Relaxed point defects in Hf4MnIrOs2 (P4/mmm)

Each is one defect in a periodic cell, named by the atoms that it adds and removes. Nearby atoms may have rearranged, and its site needn't be the most stable one. Unless it was free, the lattice is the bulk crystal's, which may come from another functional.

One interstitial O atom (Hf8Ir2Mn2OOs4), relaxed in r2SCAN with the lattice free:
17
Lattice="-4.5368 -4.5368 0 0 9.0736 0.0001 0 22.6841 -6.66" pbc="T T T"
Os -2.249 20.431 -6.658
Os -2.249 24.967 -6.658
Mn -4.518 22.699 -6.587
O -4.518 18.162 -5.058
Hf -4.518 15.888 -5.043
Hf -2.243 18.162 -5.043
Hf -4.518 20.437 -5.043
Hf -2.255 22.699 -5.043
Os -4.518 13.625 -3.386
Ir -2.249 11.357 -3.333
Ir -2.249 15.894 -3.333
Os -4.518 9.089 -3.023
Hf -4.518 2.287 -1.613
Hf -2.253 4.552 -1.613
Hf -4.518 6.816 -1.613
Hf -2.245 9.088 -1.613
Mn -4.518 4.552 -0.293
